Relaxed structures: amorphous Si72B20Al8 oxynitride with 46% N

A learned potential made each cell by melting and quenching, and DFT then relaxed it at 0 K.

A cell of the glass, with its volume free (Al3B8N27O32Si28), relaxed in r2SCAN+rVV10:
98
Lattice="10.4381 0 0 0 10.4381 0 0 0 10.4381" pbc="T T T"
O 6.532 1.45 0.077
Si 8.188 4.178 0.117
Al 9.322 8.233 0.081
N 0.046 6.653 0.286
B 4.616 9.273 0.415
N 5.518 6.019 0.52
O 3.549 10.213 0.537
O 1.184 4.033 0.621
Si 4 6.789 0.578
N 7.631 7.775 0.618
Si 1.243 2.457 0.863
O 9.331 9.792 0.887
N 6.756 3.605 1.044
B 6.227 2.281 1.125
Si 0.294 5.292 1.282
N 5.693 9.405 1.356
O 10.283 1.902 1.456
N 9.169 4.579 1.479
B 6.928 8.527 1.59
Si 5.787 4.877 1.759
Si 9.954 0.345 1.922
O 2.431 2.074 2.075
O 1.063 10.221 2.075
N 5.302 1.786 2.196
N 4.133 4.378 2.188
O 3.591 6.973 2.164
Si 5.162 0.06 2.595
Si 3.976 2.782 2.761
N 1.219 5.571 2.772
Si 3.006 5.626 2.91
N 7.393 8.3 2.93
Si 2.089 0.595 2.975
Si 8.434 4.602 3.013
N 6.858 5.357 3.027
O 9.003 0.61 3.237
N 3.602 0.087 3.35
Si 7.568 6.774 3.715
O 8.544 3.194 3.79
N 9.114 6.001 3.843
O 0.682 8.127 3.866
Si 0.313 6.496 3.969
N 5.673 9.643 4.046
B 6.579 8.593 4.065
O 1.226 0.872 4.282
O 3.467 2.813 4.272
Si 8.646 1.701 4.394
O 3.303 5.588 4.484
Si 4.158 9.818 4.826
O 6.7 7.501 4.953
O 7.245 1.369 5.135
O 2.936 8.789 5.226
B 0.749 1.447 5.393
Al 3.251 4.126 5.403
Si 1.367 8.224 5.383
O 9.857 1.736 5.512
N 0.876 6.538 5.611
N 4.829 0.284 6.174
O 1.668 1.847 6.337
Si 6.634 0.458 6.356
O 1.596 4.178 6.391
O 0.68 9.129 6.49
O 4.313 3.845 6.684
N 7.756 9.616 6.667
Si 0.622 5.524 6.924
B 1.311 2.965 7.039
O 8.47 6.845 6.974
O 6.762 4.813 7.075
O 4.25 8.593 7.446
N 9.61 4.695 7.478
Si 7.85 8.197 7.615
Si 4.045 10.216 7.583
Si 5.29 4.51 7.735
Si 8.099 5.453 7.744
N 7.128 1.156 7.932
Si 8.564 0.064 8.093
O 4.56 5.932 8.212
O 1.3 6.19 8.207
Al 0.556 9.425 8.193
O 2.475 10.28 8.186
N 0.631 2.929 8.254
B 9.86 3.648 8.427
N 10.151 0.628 8.457
Si 4.862 7.533 8.47
N 6.524 7.616 8.542
N 9.009 8.869 8.714
N 4.516 0.847 8.841
B 0.596 1.619 8.875
O 5.56 3.356 8.885
Si 5.963 1.764 9.013
O 1.29 8.48 9.446
O 9.035 3.237 9.486
N 7.811 5.464 9.471
Si 3.009 0.553 9.645
Si 1.349 6.892 9.682
N 1.662 1.508 9.959
Si 6.843 6.747 10.047
N 4.333 8.127 10.021
O 2.667 6.172 10.338

A cell of the glass, with its volume free (Al3B8N27O32Si28), relaxed in r2SCAN+rVV10:
98
Lattice="10.8197 0 0 0 10.8197 0 0 0 10.8197" pbc="T T T"
Si 3.018 2.323 0.096
O 1.082 6.102 0.147
B 6.644 7.361 0.209
N 7.836 3.676 0.458
N 2.11 1.087 0.934
B 7.165 4.861 0.852
Si 9.526 -0.001 1.011
N 5.834 10.298 0.955
Si 5.308 1.106 1.23
O 3.179 3.509 1.174
O 4.079 5.771 1.471
N 6.106 7.668 1.51
Si 0.491 5.714 1.613
O 6.575 1.89 1.745
O 10.573 4.203 1.65
N 9.319 1.417 1.8
Si 8.092 2.52 1.813
O 9.946 9.52 1.921
N 6.628 5.104 2.171
Si 5.416 6.305 2.247
O 10.47 6.955 2.156
Si 6.067 9.245 2.24
Si 3.155 4.703 2.254
O 4.228 1.275 2.439
Si 2.584 1.138 2.606
N 1.635 5.167 2.77
Si 0.564 3.713 3.026
Si 10.329 8.343 2.967
N 8.135 3.478 3.226
O 7.354 9.586 3.167
N 1.852 2.539 3.373
B 7.166 4.483 3.446
O 4.947 9.197 3.49
N 2.452 10.72 3.681
N 4.737 6.574 3.773
O 0.825 8.708 3.827
O 3.872 4.171 3.851
O 9.183 8.057 4.062
B 8.971 2.964 4.3
N 10.32 3.643 4.379
Si 5.27 7.921 4.606
Si 7.888 8.873 4.563
Si 2.731 3.176 4.706
Si 1.322 10.009 4.721
N 6.643 4.856 4.759
Si 4.982 5.204 4.816
Al 3.836 10.236 4.848
N 8.545 1.936 5.153
N 6.806 7.779 5.221
B 8.331 0.689 5.332
O 10.818 10.715 5.349
O 1.801 4.164 5.58
N 8.357 10.145 5.649
O 4.959 0.45 5.68
O 3.595 2.351 5.726
O 4.313 8.584 5.701
Si 0.18 4.197 5.818
N 2.333 9.889 6.074
N 2.106 7.016 6.239
O 10.557 5.687 6.32
Al 6.692 6.15 6.261
B 4.418 1.446 6.391
N 4.809 5.707 6.404
Si 9.903 9.907 6.434
Si 2.918 8.447 6.619
O 10.39 8.357 6.562
Si 0.529 7.046 6.813
O 10.647 3.171 7.032
Al 3.34 6.124 7.412
O 4.54 1.649 7.748
O 7.366 6.492 7.825
O 9.83 10.573 7.903
N 3.519 7.984 8.198
O 0.768 6.979 8.44
Si 9.994 3.458 8.467
O 2.722 4.905 8.505
N 8.536 4.312 8.688
Si 5.392 1.371 9.08
O 6.663 2.362 9.106
B 1.874 4.088 9.079
Si 8.176 5.944 9.086
O 5.973 10.663 9.108
O 0.424 4.448 9.155
B 3.059 8.768 9.178
N 9.406 2.083 9.284
Si 9.575 0.366 9.373
O 2.156 2.873 9.65
Si 7.991 3.038 9.694
Si 0.097 6.205 9.663
N 9.386 6.627 9.933
O 6.838 8.332 10.115
N 2.601 9.63 10.067
Si 6.784 9.972 10.336
N 8.353 10.59 10.463
N 10.777 10.766 10.519
N 4.552 1.667 10.56
O 6.948 5.972 10.641
Si 1.571 10.662 10.748

A cell of the glass, with its volume free (Al3B8N27O32Si28), relaxed in r2SCAN+rVV10:
98
Lattice="10.4771 0 0 0 10.4771 0 0 0 10.4771" pbc="T T T"
Si 0.93 2.487 0.007
Si 5.027 5.356 0.008
N 4.644 7.051 0.117
N 9.68 2.291 0.226
Si 5.418 8.668 0.191
Si 2.278 4.519 0.783
Si 1.871 7.27 0.879
N 8.663 8.748 0.867
Si 9.158 7.125 1.03
O 0.288 7.015 1.071
N 2.175 8.91 1.295
O 5.784 4.784 1.361
N 1.766 2.968 1.461
N 6.264 9.576 1.468
O 6.544 2.099 1.585
B 7.737 9.467 1.711
Al 9.435 3.096 1.844
N 2.516 5.915 1.768
Si 6.634 3.639 2.08
B 2.624 2.102 2.208
Si 6.427 0.594 2.324
O 2.638 0.732 2.271
O 0.226 10.278 2.403
N 8.153 4.235 2.451
O 8.589 6.794 2.566
N 8.028 0.073 2.652
Si 1.771 9.85 2.661
O 3.627 2.781 2.85
N 4.324 7.666 3.03
Si 3.315 6.332 3.218
Si 9.538 0.527 3.281
N 9.838 2.21 3.319
O 5.399 0.948 3.546
Si 8.171 5.574 3.538
O 5.894 3.54 3.662
Si 4.693 2.345 3.943
O 4.268 5.166 3.949
O 1.165 4.254 4.08
B 5.555 4.935 4.142
N 2.081 6.531 4.427
Si 4.989 8.205 4.38
N 1.947 9.413 4.384
Si 0.416 2.831 4.49
N 6.675 5.706 4.576
O 1.531 1.625 4.65
O 6.244 9.153 4.677
N 9.844 10.431 4.837
B 1.47 5.322 4.92
O 9.023 5.515 4.958
Si 1.03 0.173 5.25
Si 2.368 7.969 5.318
O 4.247 2.548 5.449
B 9.199 9.565 5.745
N 4.059 8.048 5.767
N 10.223 3.206 5.993
Si 7.742 5.482 6.06
O 9.767 8.353 6.107
Si 6.461 9.875 6.16
O 5.938 0.897 6.337
O 1.241 5.198 6.286
O 8.026 9.902 6.353
B 0.296 4.334 6.748
O 0.937 0.264 6.815
Si 4.663 1.777 6.848
O 1.73 7.896 6.785
N 7.485 3.948 6.902
B 4.6 8.181 7.108
Si 9.03 3.184 7.195
N 7.952 6.654 7.287
O 5.705 8.958 7.251
O 3.488 0.898 7.403
Si 9.284 7.664 7.495
O 5.153 2.895 7.896
O 9.028 1.798 8.024
N 9.978 4.419 7.955
Al 1.969 0.489 8.14
O 4.044 7.516 8.158
Si 6.445 3.758 8.341
O 0.132 6.896 8.341
Si 1.6 7.83 8.392
O 9.104 8.838 8.594
N 1.818 9.351 8.971
N 5.998 5.205 9.093
Al 7.245 6.564 9.064
Si 10.199 5.366 9.346
O 7.289 2.916 9.481
B 3.723 7.178 9.47
Si 8.489 1.809 9.57
N 6.695 8.275 9.605
N 2.333 6.944 9.69
O 7.866 0.349 9.829
Si 8.079 9.219 9.781
N 1.859 1.18 9.885
N 8.814 6.092 10.136
N 0.922 4.407 10.177
O 4.188 9.736 10.284
O 3.694 4.405 10.425
Si 2.522 9.985 10.38

A cell of the glass, with its volume free (Al3B8N29O33Si30), relaxed in r2SCAN+rVV10:
103
Lattice="10.9326 0 0 0 10.9326 0 0 0 10.9326" pbc="T T T"
N 6.68 7.164 0.049
B 7.605 1.479 0.146
Si 7.435 8.822 0.259
Si 1.232 9.719 0.271
Si 1.643 1.531 0.351
Si 8.124 4.01 0.472
O 4.258 3.278 0.561
N 0.472 5.436 0.627
N 6.379 1.415 0.928
N 0.606 2.583 0.9
O 6.196 9.639 0.917
B 5.769 6.838 0.983
O 6.615 4.191 1.115
Si 10.081 8.006 1.113
N 0.869 8.306 1.062
N 1.702 0.115 1.317
Si 5.627 2.9 1.401
N 8.694 8.876 1.361
Si 0.057 3.974 1.463
N 9.216 4.033 1.717
Si 1.027 6.703 1.761
O 4.931 6.597 1.886
Si 6.311 10.922 1.949
N 10.399 6.975 2.47
N 2.24 6.374 2.828
O 7.628 0.006 2.867
Al 8.947 9.818 2.941
O 10.439 10.64 2.858
Si 1.028 0.091 3.026
O 5.502 2.684 3.028
B 9.537 4.504 3.01
O 5.067 10.756 3.002
N 0.037 4.242 3.156
Si 3.806 6.841 3.159
O 3.871 8.435 3.396
O 1.857 9.924 3.874
O 1.09 1.399 4.084
N 8.893 5.356 4.055
Si 9.946 6.996 4.072
O 6.461 5.017 4.177
B 0.724 3.895 4.326
N 9.095 8.471 4.269
B 7.565 5.733 4.457
Si 5.876 2.42 4.602
N 2.097 4.189 4.615
N 4.07 6.08 4.626
Si 5.372 10.398 4.585
Si 2.936 9.008 4.654
O 6.572 9.321 4.739
Al 1.949 6.102 4.772
O 7.363 2.834 5.146
O 5.743 0.933 5.171
Si 5.167 5.064 5.196
N 0.007 6.197 5.262
Si 7.813 8.481 5.332
N 4.693 3.415 5.419
Si 3.032 3.212 5.535
N 10.796 3.369 5.455
N 7.417 6.8 5.479
Si 9.947 4.853 5.632
N 2.263 7.778 5.591
N 4.105 9.846 5.589
Si 0.736 1.842 5.65
O 10.894 0.693 6.5
N 2.28 2.075 6.483
Si 7.962 3.04 6.652
N 8.601 4.665 6.751
O 8.14 9.053 6.829
O 5.856 5.18 6.853
Si 7.446 5.957 6.925
B 2.563 7.536 6.938
O 8.976 1.906 7.044
B 9.812 0.884 7.318
Si 4.261 9.702 7.32
O 2.351 6.191 7.435
O 6.776 2.946 7.74
O 5.735 9.09 7.822
N 3.075 8.559 7.866
O 4.104 0.195 8.004
Al 3.206 1.632 8.129
Si 5.631 3.969 8.194
Si 7.274 8.687 8.155
N 7.457 6.941 8.293
O 9.594 0.113 8.396
N 4.242 3.178 8.544
O 0.239 5.598 8.927
Si 1.864 5.892 8.981
B 2.543 8.514 9.205
O 6.105 4.958 9.406
N 7.963 9.279 9.607
Si 7.287 6.057 9.733
O 2.138 7.303 9.734
O 2.656 4.777 9.847
Si 9.25 10.452 9.84
N 2.505 1.885 9.889
Si 3.421 3.345 10.045
O 2.346 9.621 10.001
N 8.651 5.178 10.261
Si 10.292 5.835 10.294
O 8.031 2.656 10.527
O 9.86 7.38 10.526
O 10.714 10.126 10.473
O 8.462 0.438 10.922

A cell of the glass, with its volume free (Al4B7N27O32Si28), relaxed in r2SCAN+rVV10:
98
Lattice="10.3096 0 0 0 10.3096 0 0 0 10.3096" pbc="T T T"
N 7.891 2.621 0.019
O 3.17 6.1 0.076
N 1.494 7.949 0.238
N 0.697 5.668 0.295
B 1.889 6.508 0.261
Al 6.358 3.348 0.715
Si 10.256 7.23 0.709
N 7.836 10.119 0.689
Si 3.547 2.389 0.98
O 6.407 7.822 0.976
O 6.265 4.968 1.188
Si 4.759 8.312 1.164
O 2.73 1.136 1.553
O 5.2 2.246 1.621
O 3.153 3.767 1.683
Si 6.197 6.35 1.97
O 4.53 9.645 2.033
N 4.606 6.968 2.16
O 9.873 7.432 2.274
Si 8.213 10.287 2.357
O 0.804 3.47 2.58
Si 3.305 0.117 2.691
N 9.777 0.761 2.698
Si 2.225 4.197 2.939
O 2.258 5.804 3.022
O 7.344 6.362 3.067
O 1.974 9.578 3.062
N 6.807 0.572 3.233
N 8.007 8.844 3.211
Si 5.568 1.702 3.316
Si 10.282 2.3 3.277
Si 3.631 6.608 3.479
Si 8.742 7.154 3.507
B 6.79 9.441 3.689
Si 0.655 10.262 3.666
N 4.005 1.14 3.907
O 6.076 3.084 4.021
O 9.572 5.605 3.956
O 1.261 1.494 4.168
O 9.156 2.959 4.191
O 4.6 5.513 4.212
O 5.714 8.818 4.229
N 2.847 3.591 4.459
O 3.278 7.749 4.504
Si 2.809 1.964 4.924
Si 9.29 4.412 4.965
O 0.174 9.599 5.002
O 8.873 7.57 5.128
Si 3.854 4.678 5.38
Si 6.529 3.437 5.575
Si 5.276 8.945 5.788
N 7.843 4.511 5.859
Si 10.022 8.345 5.906
O 0.314 4.155 6.026
O 1.029 7.365 5.979
O 2.796 5.676 6.124
Al 2.853 7.763 6.229
O 6.805 2.052 6.305
N 3.742 9.47 6.302
O 6.476 9.906 6.288
N 5.139 4.086 6.36
O 5.534 7.485 6.463
N 2.575 1.762 6.586
Al 1.094 5.696 6.7
O 10.191 1.291 6.993
Al 0.921 2.663 7.225
B 7.952 5.047 7.232
Si 6.507 0.812 7.316
Si 3.379 0.4 7.383
N 9.637 8.802 7.508
N 7.89 6.44 7.583
Si 6.379 7.252 7.874
Si 9.493 0.202 7.951
N 4.919 1.06 8.047
Si 5.111 4.446 8.045
N 2.825 7.436 8.098
O 8.023 4.071 8.24
N 0.084 5.956 8.2
N 7.863 0.78 8.305
N 3.468 4.53 8.39
Si 9.214 7.232 8.358
N 5.383 6.037 8.592
O 2.412 10.082 8.595
N 1.205 3.727 8.804
Si 3.677 6.182 8.83
N 6.676 8.6 8.774
B 4.772 2.134 8.927
B 2.649 3.56 8.993
N 5.871 3.203 9.073
B 7.405 3.198 9.054
B 0.591 5.057 9.224
Si 2.564 8.616 9.325
O 9.922 0.573 9.524
N 3.492 2.445 9.616
Si 8.367 1.034 9.921
N 8.925 7.614 10.03
O 4.034 8.649 10.105
Si 7.508 8.596 10.173

A cell of the glass, with its volume free (Al3B8N27O32Si28), relaxed in r2SCAN+rVV10:
98
Lattice="10.7454 0 0 0 10.7454 0 0 0 10.7454" pbc="T T T"
O 0.61 3.011 0.143
N 3.011 4.359 0.107
Si 6.764 6.317 0.376
N 5.832 7.862 0.378
Si 4.562 8.887 0.496
Si 4.713 4.431 0.592
N 2.764 1.526 0.805
O 5.088 2.908 0.875
Si 2.038 3.148 0.919
Si 8.966 4.52 0.936
O 0.795 10.739 0.885
Si 10.12 9.963 1.182
B 8.819 1.671 1.376
O 8.609 2.948 1.351
O 7.612 5.343 1.371
N 8.979 0.399 1.464
B 1.863 0.545 1.471
O 10.115 5.216 1.855
O 3.909 9.08 1.929
O 4.999 5.301 1.974
Al 4.101 2.243 2.166
O 10.107 8.821 2.373
N 2.41 3.459 2.545
O 2.192 0.122 2.733
O 4.729 0.751 2.858
Si 3.694 10.29 3.029
B 2.237 4.619 3.388
O 4.999 3.212 3.491
Si 10.136 5.252 3.468
Si 5.007 4.948 3.573
O 9.253 3.929 3.838
O 0.97 5.158 3.828
Si 9.949 8.539 3.95
N 3.371 5.381 3.978
O 6.497 5.798 3.967
N 9.285 6.79 4.106
O 7.071 2.268 4.626
Si 7.614 6.764 4.596
N 3.66 9.655 4.562
N 0.502 9.449 4.727
N 8.855 9.562 4.816
Si 8.558 2.901 4.909
Si 5.511 2.577 4.958
Si 2.103 9.181 5.274
N 9.623 1.653 5.366
Si 3.098 6.237 5.44
O 2.186 7.561 5.411
Si 10.097 10.652 5.434
O 5.332 4.197 5.478
N 7.018 8.011 5.612
B 7.782 9.283 5.688
N 4.643 1.472 5.949
O 8.265 4.041 6.023
N 4.7 6.526 6.047
Si 4.074 10.517 6.009
O 1.142 2.811 6.362
O 2.376 5.144 6.381
B 5.174 5.182 6.451
N 2.472 10.23 6.59
O 7.554 10.268 6.632
Si 5.581 7.882 6.731
Si 10.59 1.949 6.806
N 10.731 0.265 6.99
N 5.002 9.481 7.021
Si 2.08 3.814 7.202
B 8.03 4.314 7.348
B 4.264 1.919 7.369
O 3.471 3.035 7.521
O 5.431 4.838 7.702
O 8.246 5.573 7.708
Si 1.38 10.518 7.848
O 7.619 3.228 8.135
N 9.987 2.672 8.236
O 9.154 9.127 8.229
Si 8.018 10.276 8.197
N 5.925 7.365 8.315
B 8.577 2.311 8.401
N 4.575 1.091 8.475
Si 5.144 10.218 8.622
O 8.278 1.026 8.69
N 1.317 4.335 8.667
O 1.055 9.168 8.666
Si 5.032 5.992 8.833
O 1.828 0.928 8.866
N 3.407 6.362 8.878
O 10.506 6.983 8.953
Si 10.395 8.554 9.148
Al 9.048 6.082 9.156
N 6.733 9.791 9.186
Si 10.713 3.617 9.477
Si 2.504 5.199 9.5
Si 6.752 8.148 9.592
Al 3.271 0.849 9.844
N 4.105 9.87 10.003
N 9.459 4.572 10.091
N 7.931 7.098 10.153
N 5.674 5.305 10.261
O 9.98 9.064 10.614
